Relaxed structures from a DFT study of Rh on Ga's site in GaN (P63mc)

They can include metastable forms and reference structures, such as a clean host or a free molecule. Learned potentials proposed many of the starting structures, and made any amorphous part.

A periodic cell (Ga149N150Rh, charge +1, net moment 1 μB), relaxed in r2SCAN:
300
Lattice="15.919 0 0 -7.9595 13.7863 0 0 0 15.5531" pbc="T T T"
Ga -0.002 1.839 -0.001
Ga 3.182 1.839 0.003
Ga 6.365 1.837 0.004
Ga 9.551 1.838 -0.001
Ga 12.734 1.839 0
Ga -1.595 4.596 0
Ga 7.959 4.595 -0.001
Ga 11.142 4.595 0
Ga -3.185 7.351 0
Ga -0.002 7.352 0
Ga 3.183 7.355 0
Ga 6.368 7.354 0
Ga 9.551 7.352 0
Ga -4.776 10.108 -0.001
Ga 1.593 10.109 0
Ga 4.776 10.111 0
Ga 7.959 10.11 0.001
Ga -6.368 12.868 -0.001
Ga -3.184 12.866 0.003
Ga 3.185 12.867 0
Ga 6.368 12.868 0.001
N -0.001 1.839 1.954
N 3.184 1.839 1.962
N 6.362 1.836 1.964
N 9.549 1.837 1.954
N 12.734 1.838 1.953
N -1.594 4.595 1.953
N 1.589 4.597 1.951
N 4.775 4.598 1.952
N 7.957 4.594 1.954
N 11.141 4.594 1.953
N -3.185 7.352 1.953
N -0.002 7.352 1.952
N 3.184 7.354 1.953
N 6.368 7.354 1.953
N 9.55 7.352 1.953
N -4.776 10.109 1.954
N -1.592 10.108 1.951
N 1.593 10.11 1.953
N 4.777 10.111 1.953
N 7.961 10.112 1.954
N -6.366 12.869 1.955
N -3.183 12.867 1.962
N 0.001 12.866 1.952
N 3.185 12.867 1.953
N 6.369 12.868 1.954
Ga 1.586 0.919 2.588
Ga 4.77 0.916 2.594
Ga 7.962 0.915 2.586
Ga 11.143 0.918 2.59
Ga 14.325 0.92 2.59
Ga -0.003 3.679 2.59
Ga 3.181 3.686 2.584
Ga 6.365 3.681 2.586
Ga 9.55 3.676 2.59
Ga 12.733 3.677 2.591
Ga -1.593 6.433 2.591
Ga 1.591 6.437 2.588
Ga 4.776 6.439 2.589
Ga 7.958 6.435 2.59
Ga 11.142 6.432 2.591
Ga -3.184 9.188 2.59
Ga 0.002 9.189 2.588
Ga 3.186 9.192 2.59
Ga 6.368 9.193 2.591
Ga 9.55 9.189 2.59
Ga -4.779 11.944 2.588
Ga -1.586 11.942 2.584
Ga 1.596 11.946 2.589
Ga 4.777 11.948 2.591
Ga 7.959 11.948 2.591
N 1.587 0.922 4.549
N 7.958 0.914 4.548
N 11.141 0.919 4.545
N 14.325 0.92 4.545
N -0.002 3.679 4.545
N 3.181 3.692 4.54
N 6.362 3.678 4.548
N 9.547 3.674 4.545
N 12.732 3.676 4.545
N -1.593 6.434 4.544
N 1.592 6.439 4.542
N 4.776 6.438 4.544
N 7.957 6.432 4.545
N 11.141 6.432 4.545
N -3.183 9.189 4.545
N 0.005 9.189 4.542
N 3.187 9.193 4.544
N 6.37 9.194 4.545
N 9.551 9.189 4.545
N -4.776 11.944 4.549
N -1.581 11.939 4.54
N 1.596 11.947 4.544
N 4.779 11.95 4.545
N 7.965 11.952 4.547
N 4.765 0.913 4.582
Ga 6.373 1.842 5.147
Ga -0.01 1.844 5.18
Ga 9.553 1.838 5.18
Ga 12.732 1.839 5.181
Ga 3.161 1.864 5.159
Ga -1.597 4.597 5.182
Ga 1.583 4.608 5.181
Ga 4.772 4.607 5.182
Ga 7.96 4.598 5.18
Ga 11.141 4.595 5.182
Ga -3.185 7.349 5.182
Ga -0.001 7.352 5.18
Ga 3.183 7.358 5.182
Ga 6.369 7.357 5.182
Ga 9.551 7.35 5.181
Ga -4.776 10.099 5.18
Ga -1.586 10.097 5.181
Ga 1.595 10.108 5.182
Ga 4.778 10.112 5.183
Ga 7.961 10.111 5.183
Ga -3.173 12.835 5.159
Ga -6.366 12.868 5.184
Ga 0.008 12.859 5.182
Ga 3.188 12.866 5.182
Ga 6.369 12.869 5.183
N -0.01 1.846 7.136
N 6.375 1.843 7.138
N 9.54 1.835 7.136
N 12.729 1.839 7.136
N 3.115 1.938 7.137
N -1.6 4.595 7.136
N 1.571 4.622 7.135
N 4.77 4.611 7.138
N 7.951 4.588 7.136
N 11.135 4.591 7.137
N -3.188 7.346 7.136
N 9.549 7.347 7.136
N -0.005 7.35 7.134
N 3.183 7.358 7.137
N 6.371 7.358 7.136
N -4.774 10.098 7.136
N -1.58 10.08 7.135
N 1.596 10.107 7.137
N 4.78 10.113 7.137
N 7.965 10.115 7.137
N -3.133 12.758 7.136
N -6.351 12.877 7.142
N 0.01 12.855 7.138
N 3.19 12.868 7.136
N 6.374 12.871 7.137
Rh 4.735 0.896 7.694
Ga 1.555 0.921 7.792
Ga 7.981 0.889 7.791
Ga 11.144 0.916 7.778
Ga 14.317 0.92 7.779
Ga -0.009 3.687 7.779
Ga 6.352 3.711 7.791
Ga 9.548 3.675 7.78
Ga 12.729 3.677 7.777
Ga 3.164 3.754 7.798
Ga -1.595 6.432 7.777
Ga 7.957 6.436 7.778
Ga 11.141 6.429 7.777
Ga 1.586 6.452 7.779
Ga 4.777 6.454 7.779
Ga -3.18 9.178 7.779
Ga 0.013 9.177 7.779
Ga 3.19 9.195 7.777
Ga 6.371 9.197 7.777
Ga 9.546 9.182 7.779
Ga -4.793 11.915 7.792
Ga -1.535 11.892 7.798
Ga 1.61 11.94 7.779
Ga 4.782 11.949 7.777
Ga 7.961 11.949 7.778
N 1.584 0.921 9.733
N 4.762 0.911 9.688
N 7.958 0.912 9.731
N 11.14 0.918 9.729
N 14.324 0.92 9.73
N -0.002 3.679 9.731
N 3.178 3.694 9.738
N 6.361 3.679 9.731
N 9.546 3.674 9.73
N 12.731 3.676 9.729
N -1.593 6.434 9.73
N 1.591 6.439 9.732
N 4.776 6.438 9.73
N 7.957 6.432 9.729
N 11.14 6.431 9.729
N -3.183 9.188 9.731
N 0.004 9.188 9.732
N 3.187 9.193 9.73
N 6.37 9.193 9.729
N 9.55 9.188 9.73
N -4.779 11.941 9.733
N -1.58 11.935 9.738
N 1.595 11.947 9.73
N 4.779 11.95 9.729
N 7.963 11.951 9.729
Ga -0.012 1.844 10.375
Ga 6.383 1.847 10.359
Ga 9.555 1.839 10.374
Ga 12.732 1.839 10.371
Ga 3.156 1.861 10.362
Ga -1.598 4.597 10.371
Ga 1.579 4.608 10.379
Ga 4.773 4.607 10.381
Ga 7.961 4.599 10.374
Ga 11.141 4.595 10.371
Ga -3.186 7.348 10.371
Ga 9.55 7.35 10.371
Ga -0.002 7.352 10.374
Ga 3.183 7.358 10.372
Ga 6.368 7.357 10.372
Ga -4.777 10.097 10.375
Ga -1.588 10.093 10.379
Ga 1.596 10.108 10.372
Ga 4.778 10.112 10.37
Ga 7.96 10.111 10.371
Ga -3.178 12.833 10.362
Ga -6.37 12.866 10.377
Ga 0.009 12.86 10.381
Ga 3.188 12.866 10.372
Ga 6.368 12.868 10.371
N -0.001 1.839 12.324
N 3.187 1.838 12.309
N 6.359 1.834 12.307
N 9.547 1.837 12.323
N 12.733 1.838 12.322
N -1.595 4.595 12.322
N 1.589 4.596 12.327
N 4.775 4.597 12.327
N 7.956 4.593 12.323
N 11.14 4.594 12.322
N -3.186 7.351 12.322
N -0.002 7.352 12.324
N 3.183 7.354 12.323
N 6.368 7.354 12.323
N 9.55 7.352 12.322
N -4.775 10.109 12.324
N -1.593 10.108 12.327
N 1.592 10.11 12.323
N 4.777 10.111 12.322
N 7.961 10.111 12.322
N -6.366 12.868 12.324
N -3.183 12.871 12.309
N 0.001 12.866 12.327
N 3.184 12.867 12.323
N 6.369 12.868 12.322
Ga 1.589 0.919 12.961
Ga 4.773 0.918 12.963
Ga 7.958 0.918 12.961
Ga 11.143 0.918 12.963
Ga 14.325 0.919 12.963
Ga -0.004 3.678 12.965
Ga 3.182 3.68 12.962
Ga 6.365 3.677 12.961
Ga 9.55 3.676 12.963
Ga 12.733 3.676 12.962
Ga -1.594 6.433 12.963
Ga 1.591 6.437 12.965
Ga 4.776 6.439 12.964
Ga 7.958 6.434 12.963
Ga 11.141 6.432 12.962
Ga -3.185 9.187 12.965
Ga 0.002 9.189 12.965
Ga 3.185 9.192 12.963
Ga 6.368 9.193 12.962
Ga 9.55 9.189 12.963
Ga -4.777 11.946 12.961
Ga -1.59 11.945 12.962
Ga 1.596 11.946 12.964
Ga 4.777 11.948 12.962
Ga 7.958 11.948 12.964
N 1.593 0.921 14.914
N 4.774 0.918 14.914
N 7.955 0.92 14.914
N 11.141 0.919 14.915
N 14.326 0.92 14.915
N -0.002 3.677 14.916
N 3.183 3.675 14.914
N 6.366 3.672 14.914
N 9.549 3.676 14.915
N 12.733 3.676 14.914
N -1.593 6.433 14.915
N 1.592 6.435 14.915
N 4.776 6.434 14.915
N 7.958 6.433 14.915
N 11.142 6.433 14.914
N -3.185 9.19 14.916
N 0.001 9.191 14.915
N 3.185 9.192 14.914
N 6.368 9.192 14.915
N 9.551 9.191 14.915
N -4.774 11.949 14.914
N -1.594 11.949 14.914
N 1.592 11.948 14.915
N 4.777 11.949 14.915
N 7.961 11.949 14.915
Ga 4.775 4.597 15.55
Ga 0.001 12.866 15.55
Ga 1.589 4.597 15.551
Ga -1.592 10.107 15.551

A periodic cell (Ga149N150Rh, net moment 2 μB), relaxed in r2SCAN:
300
Lattice="15.919 0 0 -7.9595 13.7863 0 0 0 15.5531" pbc="T T T"
Ga 3.218 1.843 0.005
Ga 6.378 1.84 0.002
Ga 9.54 1.84 0.002
Ga 12.7 1.843 0.006
Ga -1.613 4.623 0.005
Ga 1.612 4.623 0.005
Ga 4.78 4.599 0
Ga 7.959 4.598 0
Ga 11.137 4.599 0
Ga -3.191 7.362 0.002
Ga 3.19 7.362 0.002
Ga 6.369 7.352 0
Ga 9.549 7.352 0
Ga -4.772 10.1 0.002
Ga -1.592 10.11 -0.001
Ga 1.591 10.11 -0.001
Ga 4.771 10.1 0.002
Ga 7.959 10.104 0
Ga -6.355 12.835 0.005
Ga 6.353 12.835 0.006
Ga -0.001 12.867 -0.001
N -0.001 1.838 1.953
N 3.193 1.841 1.956
N 6.37 1.84 1.956
N 9.547 1.84 1.956
N 12.724 1.841 1.957
N -1.6 4.603 1.956
N 1.599 4.603 1.956
N 4.777 4.597 1.954
N 7.959 4.597 1.954
N 11.141 4.597 1.954
N -3.187 7.355 1.956
N -0.001 7.354 1.954
N 3.186 7.355 1.956
N 6.368 7.352 1.954
N 9.55 7.352 1.954
N -4.776 10.106 1.956
N -1.593 10.11 1.954
N 1.592 10.11 1.954
N 4.775 10.106 1.956
N 7.959 10.108 1.954
N -6.366 12.857 1.956
N -3.184 12.867 1.954
N -0.001 12.868 1.954
N 3.182 12.867 1.954
N 6.364 12.857 1.957
Ga 1.609 0.909 2.577
Ga 4.782 0.918 2.595
Ga 7.959 0.919 2.595
Ga 11.136 0.918 2.595
Ga 14.309 0.909 2.578
Ga -0.001 3.697 2.577
Ga 3.186 3.678 2.595
Ga 6.368 3.677 2.594
Ga 9.55 3.677 2.594
Ga 12.732 3.678 2.595
Ga -1.595 6.44 2.595
Ga 1.593 6.44 2.595
Ga 4.776 6.434 2.594
Ga 7.959 6.434 2.593
Ga 11.141 6.434 2.594
Ga -3.184 9.191 2.595
Ga -0.001 9.192 2.592
Ga 3.183 9.191 2.595
Ga 6.367 9.189 2.594
Ga 9.551 9.189 2.594
Ga -4.772 11.943 2.595
Ga -1.592 11.948 2.592
Ga 1.59 11.948 2.592
Ga 4.77 11.943 2.595
Ga 7.959 11.945 2.595
N 1.59 0.92 4.535
N 4.776 0.919 4.548
N 7.959 0.919 4.548
N 11.142 0.919 4.548
N 14.328 0.92 4.535
N -0.001 3.675 4.535
N 3.184 3.677 4.548
N 6.367 3.677 4.547
N 9.55 3.677 4.547
N 12.734 3.677 4.548
N -1.592 6.435 4.548
N 1.591 6.435 4.548
N 4.775 6.434 4.547
N 7.959 6.434 4.547
N 11.142 6.434 4.547
N -3.184 9.191 4.548
N -0.001 9.191 4.545
N 3.183 9.191 4.548
N 6.367 9.191 4.547
N 9.551 9.191 4.547
N -4.776 11.948 4.548
N -1.592 11.948 4.545
N 1.591 11.948 4.545
N 4.774 11.948 4.548
N 7.959 11.948 4.548
Ga -0.001 1.838 5.18
Ga 3.183 1.838 5.183
Ga 6.367 1.839 5.186
Ga 9.55 1.839 5.186
Ga 12.735 1.838 5.183
Ga -1.592 4.595 5.183
Ga 1.591 4.595 5.183
Ga 4.776 4.596 5.185
Ga 7.959 4.596 5.185
Ga 11.142 4.596 5.185
Ga -3.185 7.353 5.186
Ga -0.001 7.354 5.185
Ga 3.184 7.353 5.186
Ga 6.367 7.353 5.185
Ga 9.55 7.353 5.185
Ga -4.777 10.109 5.186
Ga -1.592 10.11 5.185
Ga 1.591 10.11 5.185
Ga 4.775 10.109 5.186
Ga 7.959 10.109 5.185
Ga -6.368 12.868 5.183
Ga -3.183 12.867 5.185
Ga -0.001 12.867 5.185
Ga 3.182 12.867 5.185
Ga 6.367 12.868 5.183
N -0.001 1.838 7.135
N 3.181 1.837 7.137
N 6.367 1.839 7.138
N 9.551 1.839 7.138
N 12.737 1.837 7.137
N -1.59 4.594 7.137
N 1.589 4.594 7.137
N 4.775 4.596 7.138
N 7.959 4.596 7.138
N 11.143 4.596 7.138
N -3.185 7.353 7.138
N -0.001 7.353 7.138
N 3.183 7.353 7.138
N 6.367 7.353 7.138
N 9.551 7.353 7.138
N -4.777 10.11 7.138
N -1.592 10.11 7.138
N 1.591 10.11 7.138
N 4.775 10.11 7.138
N 7.959 10.11 7.138
N -6.368 12.87 7.137
N -3.184 12.867 7.138
N -0.001 12.867 7.138
N 3.183 12.867 7.138
N 6.367 12.87 7.137
Ga 1.589 0.92 7.781
Ga 4.775 0.919 7.775
Ga 7.959 0.919 7.776
Ga 11.143 0.919 7.775
Ga 14.329 0.92 7.781
Ga -0.001 3.674 7.781
Ga 3.183 3.676 7.774
Ga 6.367 3.677 7.777
Ga 9.551 3.677 7.777
Ga 12.734 3.676 7.774
Ga -1.592 6.434 7.775
Ga 1.591 6.434 7.775
Ga 4.775 6.434 7.777
Ga 7.959 6.434 7.777
Ga 11.142 6.434 7.777
Ga -3.184 9.191 7.776
Ga -0.001 9.191 7.777
Ga 3.183 9.191 7.776
Ga 6.367 9.191 7.777
Ga 9.551 9.191 7.777
Ga -4.776 11.948 7.775
Ga -1.592 11.948 7.777
Ga 1.591 11.948 7.778
Ga 4.775 11.948 7.775
Ga 7.959 11.948 7.774
N 1.588 0.921 9.738
N 4.776 0.919 9.728
N 7.959 0.919 9.729
N 11.142 0.919 9.728
N 14.33 0.921 9.738
N -0.001 3.673 9.738
N 3.184 3.677 9.726
N 6.367 3.677 9.729
N 9.551 3.677 9.729
N 12.734 3.677 9.727
N -1.592 6.434 9.728
N 1.591 6.434 9.728
N 4.775 6.434 9.729
N 7.959 6.434 9.73
N 11.142 6.434 9.729
N -3.184 9.191 9.729
N -0.001 9.191 9.73
N 3.183 9.191 9.729
N 6.367 9.191 9.729
N 9.551 9.191 9.729
N -4.776 11.948 9.728
N -1.593 11.948 9.73
N 1.591 11.948 9.73
N 4.774 11.948 9.728
N 7.959 11.947 9.727
Ga -0.001 1.838 10.39
Ga 3.187 1.84 10.366
Ga 6.368 1.839 10.367
Ga 9.55 1.839 10.367
Ga 12.731 1.84 10.367
Ga -1.596 4.598 10.367
Ga 1.595 4.598 10.366
Ga 4.776 4.596 10.368
Ga 7.959 4.596 10.369
Ga 11.142 4.596 10.368
Ga -3.185 7.353 10.367
Ga -0.001 7.353 10.369
Ga 3.184 7.353 10.367
Ga 6.367 7.353 10.369
Ga 9.551 7.353 10.369
Ga -4.776 10.109 10.367
Ga -1.593 10.11 10.369
Ga 1.591 10.11 10.369
Ga 4.775 10.109 10.367
Ga 7.959 10.109 10.368
Ga -6.368 12.863 10.367
Ga -3.184 12.867 10.369
Ga -0.001 12.867 10.369
Ga 3.183 12.867 10.369
Ga 6.367 12.863 10.367
N 3.192 1.842 12.317
N 6.369 1.84 12.319
N 9.548 1.84 12.319
N 12.726 1.842 12.317
N -1.6 4.601 12.317
N 1.599 4.601 12.317
N 4.777 4.597 12.321
N 7.959 4.596 12.321
N 11.141 4.597 12.321
N -3.187 7.354 12.319
N -0.001 7.353 12.322
N 3.186 7.354 12.319
N 6.368 7.352 12.321
N 9.55 7.352 12.321
N -4.776 10.107 12.319
N -1.593 10.11 12.322
N 1.591 10.11 12.322
N 4.775 10.107 12.319
N 7.959 10.108 12.321
N -6.367 12.858 12.317
N -3.184 12.867 12.322
N -0.001 12.867 12.322
N 3.183 12.867 12.322
N 6.366 12.858 12.317
N -0.001 1.838 12.37
Ga 1.616 0.905 12.96
Ga 4.781 0.919 12.963
Ga 7.959 0.919 12.96
Ga 11.136 0.919 12.963
Ga 14.302 0.905 12.961
Ga -0.001 3.705 12.96
Ga 3.185 3.678 12.962
Ga 6.368 3.677 12.961
Ga 9.55 3.677 12.961
Ga 12.732 3.678 12.962
Ga -1.596 6.439 12.963
Ga 1.595 6.439 12.963
Ga 4.776 6.435 12.961
Ga 7.959 6.434 12.96
Ga 11.142 6.435 12.961
Ga -3.185 9.191 12.96
Ga -0.001 9.192 12.962
Ga 3.183 9.191 12.96
Ga 6.367 9.19 12.961
Ga 9.551 9.19 12.961
Ga -4.773 11.943 12.963
Ga -1.592 11.948 12.962
Ga 1.591 11.948 12.962
Ga 4.772 11.943 12.963
Ga 7.959 11.946 12.962
N 1.723 0.843 14.899
N 14.195 0.843 14.9
N 4.804 0.917 14.914
N 7.959 0.918 14.913
N 11.114 0.917 14.914
N 3.189 3.68 14.915
N 6.37 3.678 14.914
N 9.548 3.678 14.914
N 12.729 3.68 14.915
N 0 3.828 14.899
N 4.778 6.436 14.914
N 7.959 6.434 14.914
N 11.14 6.436 14.914
N -1.605 6.459 14.914
N 1.604 6.459 14.914
N -3.183 9.192 14.913
N -0.001 9.194 14.914
N 3.182 9.192 14.913
N 6.367 9.188 14.914
N 9.551 9.188 14.914
N -4.761 11.924 14.914
N -1.59 11.947 14.914
N 1.588 11.947 14.914
N 4.759 11.924 14.914
N 7.959 11.942 14.915
Rh -0.001 1.838 15.502
Ga -0.001 7.356 15.551
Ga -3.182 12.866 15.551
Ga 3.18 12.866 15.551

A periodic cell (Ga149N150Rh, charge -1, net moment 3 μB), relaxed in r2SCAN:
300
Lattice="15.919 0 0 -7.9595 13.7863 0 0 0 15.5531" pbc="T T T"
Rh -0.001 1.838 0.014
Ga 6.374 1.839 0.001
Ga 9.543 1.839 0.002
Ga 4.772 4.594 -0.001
Ga 7.958 4.597 0.001
Ga 11.144 4.594 -0.001
Ga -3.19 7.359 0.001
Ga 3.187 7.359 0.001
Ga 6.368 7.352 0.001
Ga 9.549 7.352 0.001
Ga -4.774 10.103 0.002
Ga -1.594 10.11 -0.001
Ga 1.591 10.11 -0.001
Ga 4.772 10.103 0.002
Ga 7.958 10.113 -0.001
Ga -0.001 12.868 -0.001
N 3.188 1.837 1.956
N 6.37 1.84 1.956
N 9.547 1.84 1.957
N 12.728 1.837 1.956
N -1.595 4.601 1.956
N 1.592 4.601 1.956
N 4.774 4.596 1.955
N 7.958 4.597 1.955
N 11.142 4.596 1.955
N -3.188 7.355 1.956
N -0.001 7.354 1.953
N 3.185 7.355 1.956
N 6.367 7.352 1.955
N 9.549 7.352 1.955
N -4.777 10.106 1.957
N -1.594 10.11 1.954
N 1.591 10.11 1.954
N 4.774 10.106 1.957
N 7.958 10.11 1.955
N -6.365 12.863 1.956
N -3.184 12.867 1.953
N -0.001 12.868 1.954
N 3.181 12.867 1.953
N 6.362 12.863 1.956
N -0.001 1.838 2.151
Ga 1.593 0.918 2.607
Ga 4.774 0.92 2.59
Ga 7.958 0.919 2.593
Ga 11.142 0.92 2.59
Ga 14.323 0.918 2.607
Ga -0.001 3.68 2.607
Ga 3.176 3.673 2.589
Ga 6.365 3.677 2.591
Ga 9.551 3.677 2.591
Ga 12.74 3.673 2.589
Ga -1.594 6.433 2.59
Ga 1.591 6.433 2.59
Ga 4.774 6.433 2.591
Ga 7.958 6.434 2.593
Ga 11.142 6.433 2.591
Ga -3.185 9.191 2.593
Ga -0.001 9.19 2.59
Ga 3.183 9.191 2.593
Ga 6.367 9.192 2.591
Ga 9.549 9.192 2.591
Ga -4.778 11.948 2.59
Ga -1.594 11.949 2.59
Ga 1.592 11.949 2.59
Ga 4.775 11.948 2.59
Ga 7.958 11.956 2.589
N 4.779 0.919 4.547
N 7.958 0.918 4.547
N 11.137 0.919 4.547
N 3.183 3.677 4.548
N 6.367 3.677 4.546
N 9.549 3.677 4.546
N 12.733 3.677 4.548
N -1.595 6.438 4.547
N 1.593 6.438 4.547
N 4.775 6.434 4.546
N 7.958 6.434 4.547
N 11.141 6.434 4.546
N -3.184 9.192 4.547
N -0.001 9.192 4.545
N 3.182 9.192 4.547
N 6.366 9.19 4.546
N 9.55 9.19 4.546
N -4.774 11.944 4.547
N -1.592 11.948 4.545
N 1.59 11.948 4.545
N 4.771 11.944 4.547
N 7.958 11.948 4.548
N 1.608 0.909 4.573
N 14.308 0.909 4.573
N -0.001 3.697 4.573
Ga -0.001 1.838 5.162
Ga 3.187 1.838 5.19
Ga 6.367 1.838 5.184
Ga 9.549 1.838 5.184
Ga 12.73 1.838 5.19
Ga -1.595 4.6 5.19
Ga 1.592 4.6 5.19
Ga 4.774 4.595 5.182
Ga 7.958 4.596 5.184
Ga 11.143 4.595 5.182
Ga -3.185 7.354 5.184
Ga -0.001 7.353 5.182
Ga 3.183 7.354 5.184
Ga 6.366 7.353 5.184
Ga 9.55 7.353 5.184
Ga -4.777 10.11 5.184
Ga -1.593 10.11 5.184
Ga 1.59 10.11 5.184
Ga 4.774 10.11 5.184
Ga 7.958 10.111 5.182
Ga -6.366 12.864 5.19
Ga -3.185 12.867 5.182
Ga -0.001 12.867 5.184
Ga 3.182 12.867 5.182
Ga 6.364 12.864 5.19
N -0.001 1.838 7.13
N 3.188 1.84 7.143
N 6.368 1.839 7.137
N 9.548 1.839 7.137
N 12.729 1.84 7.143
N -1.597 4.599 7.143
N 1.594 4.599 7.143
N 4.777 4.597 7.136
N 7.958 4.596 7.138
N 11.139 4.597 7.136
N -3.187 7.354 7.137
N -0.001 7.355 7.136
N 3.184 7.354 7.137
N 6.367 7.353 7.138
N 9.55 7.353 7.138
N -4.777 10.108 7.137
N -1.593 10.11 7.138
N 1.59 10.11 7.138
N 4.774 10.108 7.137
N 7.958 10.107 7.136
N -6.368 12.862 7.143
N -3.184 12.866 7.136
N -0.001 12.867 7.138
N 3.181 12.866 7.136
N 6.365 12.862 7.143
Ga 1.588 0.921 7.77
Ga 4.776 0.918 7.777
Ga 7.958 0.919 7.777
Ga 11.14 0.918 7.776
Ga 14.328 0.921 7.77
Ga -0.001 3.674 7.77
Ga 3.185 3.678 7.775
Ga 6.366 3.677 7.777
Ga 9.55 3.677 7.777
Ga 12.731 3.678 7.775
Ga -1.593 6.436 7.776
Ga 1.591 6.436 7.777
Ga 4.775 6.434 7.777
Ga 7.958 6.434 7.777
Ga 11.142 6.434 7.777
Ga -3.185 9.191 7.777
Ga -0.001 9.191 7.778
Ga 3.183 9.191 7.777
Ga 6.366 9.191 7.777
Ga 9.55 9.191 7.777
Ga -4.775 11.947 7.777
Ga -1.593 11.948 7.778
Ga 1.591 11.948 7.778
Ga 4.773 11.947 7.776
Ga 7.958 11.945 7.775
N 1.591 0.919 9.723
N 4.778 0.917 9.726
N 7.958 0.919 9.729
N 11.138 0.917 9.726
N 14.325 0.919 9.723
N -0.001 3.677 9.723
N 3.187 3.679 9.722
N 6.367 3.677 9.729
N 9.549 3.677 9.729
N 12.729 3.679 9.722
N -1.593 6.439 9.726
N 1.591 6.439 9.726
N 4.775 6.434 9.729
N 7.958 6.434 9.73
N 11.141 6.434 9.729
N -3.185 9.191 9.729
N -0.001 9.192 9.731
N 3.182 9.191 9.729
N 6.366 9.19 9.729
N 9.55 9.19 9.729
N -4.773 11.946 9.726
N -1.593 11.948 9.731
N 1.59 11.948 9.731
N 4.77 11.946 9.726
N 7.958 11.943 9.722
Ga -0.001 1.838 10.371
Ga 3.185 1.84 10.361
Ga 6.366 1.838 10.37
Ga 9.55 1.838 10.37
Ga 12.732 1.84 10.361
Ga -1.596 4.597 10.361
Ga 1.593 4.597 10.361
Ga 4.774 4.595 10.371
Ga 7.958 4.595 10.37
Ga 11.142 4.595 10.371
Ga -3.185 7.353 10.37
Ga -0.001 7.352 10.372
Ga 3.182 7.353 10.37
Ga 6.366 7.353 10.37
Ga 9.551 7.353 10.37
Ga -4.777 10.11 10.37
Ga -1.593 10.11 10.371
Ga 1.591 10.11 10.371
Ga 4.774 10.11 10.37
Ga 7.958 10.11 10.371
Ga -6.369 12.865 10.361
Ga -3.186 12.868 10.372
Ga -0.001 12.868 10.371
Ga 3.183 12.868 10.372
Ga 6.367 12.865 10.361
N -0.001 1.838 12.321
N 3.193 1.845 12.302
N 6.369 1.839 12.32
N 9.548 1.839 12.32
N 12.723 1.845 12.302
N -1.604 4.602 12.302
N 1.602 4.602 12.302
N 4.778 4.597 12.322
N 7.958 4.596 12.322
N 11.139 4.597 12.322
N -3.187 7.354 12.32
N -0.001 7.352 12.323
N 3.184 7.354 12.32
N 6.367 7.353 12.322
N 9.55 7.353 12.322
N -4.777 10.108 12.32
N -1.593 10.11 12.323
N 1.591 10.11 12.323
N 4.774 10.108 12.32
N 7.958 10.107 12.322
N -6.369 12.855 12.302
N -3.186 12.868 12.323
N -0.001 12.867 12.323
N 3.183 12.868 12.323
N 6.366 12.855 12.302
Ga 1.603 0.912 12.953
Ga 4.772 0.923 12.965
Ga 7.958 0.92 12.963
Ga 11.144 0.923 12.965
Ga 14.313 0.912 12.953
Ga -0.001 3.691 12.953
Ga 3.179 3.675 12.959
Ga 6.366 3.676 12.962
Ga 9.551 3.676 12.962
Ga 12.737 3.675 12.959
Ga -1.595 6.43 12.965
Ga 1.592 6.43 12.965
Ga 4.774 6.434 12.962
Ga 7.958 6.434 12.961
Ga 11.142 6.434 12.962
Ga -3.186 9.19 12.963
Ga -0.001 9.189 12.964
Ga 3.183 9.191 12.963
Ga 6.366 9.192 12.962
Ga 9.55 9.192 12.962
Ga -4.781 11.949 12.965
Ga -1.595 11.949 12.964
Ga 1.592 11.949 12.964
Ga 4.779 11.949 12.965
Ga 7.958 11.952 12.959
N 1.739 0.834 14.851
N 14.177 0.834 14.851
N 4.804 0.92 14.915
N 7.958 0.919 14.914
N 11.112 0.92 14.915
N 3.187 3.679 14.912
N 6.369 3.679 14.916
N 9.547 3.679 14.916
N 12.729 3.679 14.912
N -0.001 3.848 14.851
N 4.778 6.435 14.916
N 7.958 6.434 14.914
N 11.138 6.435 14.916
N -1.609 6.459 14.915
N 1.606 6.459 14.915
N -3.185 9.191 14.914
N -0.001 9.194 14.915
N 3.182 9.191 14.914
N 6.367 9.187 14.916
N 9.549 9.187 14.916
N -4.763 11.922 14.915
N -1.591 11.947 14.915
N 1.588 11.947 14.915
N 4.76 11.922 14.915
N 7.958 11.943 14.912
Ga 3.191 1.833 15.55
Ga 12.725 1.833 15.55
Ga -1.593 4.606 15.55
Ga 1.59 4.606 15.55
Ga -0.001 7.35 15.548
Ga -6.359 12.863 15.55
Ga -3.188 12.869 15.548
Ga 3.185 12.869 15.548
Ga 6.357 12.863 15.55
